Relaxed surfaces of Mg2Pt13Ag5 (C2/m)

Miller indices refer to the conventional cell with roughly a = 4.8 Å, b = 13.9 Å, c = 9.4 Å, beta = 100.0°. A slab's termination, or an adsorbate's site, needn't be the most stable one. Unless it was free, the lattice is the bulk crystal's, which may come from another functional.

A (001) slab (5 Ag, 2 Mg and 13 Pt atoms), relaxed in r2SCAN with the first 10 atoms held:
20
Lattice="4.8181 0 0 2.4091 6.9969 0 0 0 21.3184" pbc="T T F"
Pt 0.014 0 6.004
Pt 2.368 1.384 5.98
Pt 4.785 2.801 5.99
Pt 2.376 4.196 5.99
Pt 4.777 5.613 5.98
Pt 3.173 0 8.22
Mg 0.764 1.482 8.22
Pt 3.173 2.749 8.22
Pt 5.582 4.248 8.22
Mg 3.173 5.515 8.22
Pt 1.538 0 10.453
Pt 3.953 1.388 10.487
Pt 1.564 2.803 10.472
Pt 3.973 4.194 10.472
Pt 6.362 5.608 10.487
Ag 4.755 0 12.849
Ag 4.764 2.793 12.849
Ag 2.355 4.204 12.849
Ag 2.346 1.403 12.877
Ag 4.755 5.594 12.877

A (001) slab with H2O added as an adsorbate (10 Ag, 2 H, 4 Mg, 1 O and 26 Pt atoms), relaxed in r2SCAN with the first 20 atoms held:
43
Lattice="2.4091 6.9969 0 -9.6363 0 0 0 0 21.3184" pbc="T T F"
Ag -7.292 1.403 5.94
Ag -2.474 1.403 5.94
Ag -4.883 5.594 5.94
Ag -0.065 5.594 5.94
Ag -4.885 0 5.957
Ag -0.066 0 5.957
Ag -4.876 2.793 5.96
Ag -0.058 2.793 5.96
Ag -7.285 4.204 5.96
Ag -2.467 4.204 5.96
Pt -5.673 1.387 8.329
Pt -0.855 1.387 8.329
Pt -8.084 2.8 8.336
Pt -3.266 2.8 8.336
Pt -5.675 4.197 8.336
Pt -0.857 4.197 8.336
Pt -3.264 5.61 8.329
Pt 1.554 5.61 8.329
Pt -8.105 0 8.352
Pt -3.287 0 8.352
Pt -6.455 0.005 10.593
Pt -1.654 0.001 10.611
Mg -8.86 1.479 10.6
Mg -4.043 1.481 10.603
Pt -6.45 2.748 10.579
Pt -1.634 2.75 10.58
Pt -4.049 4.261 10.572
Pt 0.774 4.265 10.585
Mg -6.454 5.532 10.603
Mg -1.629 5.53 10.614
Pt -9.577 0.019 12.806
Pt -4.78 0.021 12.807
Pt -7.23 1.398 12.833
Pt -2.424 1.423 12.83
Pt -4.826 2.816 12.815
Pt 0 2.797 12.808
Pt -7.215 4.201 12.813
Pt -2.423 4.203 12.806
Pt -4.82 5.622 12.83
Pt 0.033 5.63 12.857
O -0.227 5.436 15.234
H 0.022 4.507 15.332
H -1.193 5.439 15.288

A (001) slab with H2O added as an adsorbate (10 Ag, 2 H, 4 Mg, 1 O and 26 Pt atoms), relaxed in r2SCAN with the first 20 atoms held:
43
Lattice="2.4091 6.9969 0 -9.6363 0 0 0 0 21.3184" pbc="T T F"
Pt -9.622 0 6.004
Pt -4.804 0 6.004
Pt -7.268 1.384 5.98
Pt -2.45 1.384 5.98
Pt -4.851 2.801 5.99
Pt -0.033 2.801 5.99
Pt -7.26 4.196 5.99
Pt -2.442 4.196 5.99
Pt -4.859 5.613 5.98
Pt -0.041 5.613 5.98
Pt -6.463 0 8.22
Pt -1.645 0 8.22
Mg -8.872 1.482 8.22
Mg -4.054 1.482 8.22
Pt -6.463 2.749 8.22
Pt -1.645 2.749 8.22
Pt -4.054 4.248 8.22
Pt 0.764 4.248 8.22
Mg -6.463 5.515 8.22
Mg -1.645 5.515 8.22
Pt -8.101 0.003 10.453
Pt -3.288 0.002 10.462
Pt -5.686 1.388 10.5
Pt -0.868 1.39 10.487
Pt -8.079 2.805 10.473
Pt -3.262 2.802 10.47
Pt -5.672 4.194 10.467
Pt -0.853 4.195 10.471
Pt -3.276 5.612 10.492
Pt 1.54 5.61 10.484
Ag -4.878 2.806 12.847
Ag -2.469 4.202 12.839
Ag -4.89 0.008 12.894
Ag -0.071 0.002 12.853
Ag -7.306 1.409 12.871
Ag -2.474 1.408 12.87
Ag -0.062 2.798 12.857
Ag -7.288 4.206 12.854
Ag -4.896 5.597 12.861
Ag -0.063 5.592 12.86
H -1.647 6.211 15.549
O -2.422 6.78 15.461
H -3.173 6.186 15.579

A (001) slab with NH3 added as an adsorbate (10 Ag, 3 H, 4 Mg, 1 N and 26 Pt atoms), relaxed in r2SCAN with the first 20 atoms held:
44
Lattice="2.4091 6.9969 0 -9.6363 0 0 0 0 21.3184" pbc="T T F"
Ag -7.292 1.403 5.94
Ag -2.474 1.403 5.94
Ag -4.883 5.594 5.94
Ag -0.065 5.594 5.94
Ag -4.885 0 5.957
Ag -0.066 0 5.957
Ag -4.876 2.793 5.96
Ag -0.058 2.793 5.96
Ag -7.285 4.204 5.96
Ag -2.467 4.204 5.96
Pt -5.673 1.387 8.329
Pt -0.855 1.387 8.329
Pt -8.084 2.8 8.336
Pt -3.266 2.8 8.336
Pt -5.675 4.197 8.336
Pt -0.857 4.197 8.336
Pt -3.264 5.61 8.329
Pt 1.554 5.61 8.329
Pt -8.105 0 8.352
Pt -3.287 0 8.352
Pt -6.459 0.001 10.59
Pt -1.665 0 10.619
Mg -8.858 1.482 10.597
Mg -4.047 1.478 10.598
Pt -1.63 2.744 10.582
Pt -6.454 2.751 10.581
Pt -4.048 4.251 10.57
Pt 0.765 4.281 10.602
Mg -6.453 5.528 10.599
Mg -1.635 5.528 10.613
Pt -9.566 0.012 12.806
Pt -4.782 0.009 12.804
Pt -7.222 1.388 12.837
Pt -2.421 1.414 12.828
Pt -4.819 2.8 12.82
Pt 0.008 2.777 12.817
Pt -7.196 4.185 12.814
Pt -2.425 4.189 12.805
Pt -4.813 5.612 12.829
Pt 0.058 5.593 12.905
N -0.156 5.575 15.036
H -1.132 5.457 15.283
H 0.386 4.805 15.412
H 0.185 6.452 15.412

A (001) slab with NH3 added as an adsorbate (10 Ag, 3 H, 4 Mg, 1 N and 26 Pt atoms), relaxed in r2SCAN with the first 20 atoms held:
44
Lattice="2.4091 6.9969 0 -9.6363 0 0 0 0 21.3184" pbc="T T F"
Pt -9.622 0 6.004
Pt -4.804 0 6.004
Pt -7.268 1.384 5.98
Pt -2.45 1.384 5.98
Pt -4.851 2.801 5.99
Pt -0.033 2.801 5.99
Pt -7.26 4.196 5.99
Pt -2.442 4.196 5.99
Pt -4.859 5.613 5.98
Pt -0.041 5.613 5.98
Pt -6.463 0 8.22
Pt -1.645 0 8.22
Mg -8.872 1.482 8.22
Mg -4.054 1.482 8.22
Pt -6.463 2.749 8.22
Pt -1.645 2.749 8.22
Pt -4.054 4.248 8.22
Pt 0.764 4.248 8.22
Mg -6.463 5.515 8.22
Mg -1.645 5.515 8.22
Pt -8.104 0.004 10.448
Pt -3.286 0 10.446
Pt -5.687 1.387 10.478
Pt -0.87 1.392 10.486
Pt -8.075 2.806 10.47
Pt -3.253 2.812 10.49
Pt -5.666 4.192 10.471
Pt -0.856 4.196 10.491
Pt -3.275 5.601 10.504
Pt 1.544 5.609 10.481
Ag -4.881 0.021 12.839
Ag -4.89 2.799 12.835
Ag -0.046 2.79 12.836
Ag -0.066 0.006 12.858
Ag -7.293 1.404 12.888
Ag -2.474 1.395 12.86
Ag -7.288 4.208 12.855
Ag -2.464 4.219 12.929
Ag -4.899 5.609 12.856
Ag -0.055 5.608 12.863
N -2.514 4.155 15.32
H -2.705 3.216 15.648
H -1.623 4.453 15.698
H -3.237 4.771 15.672
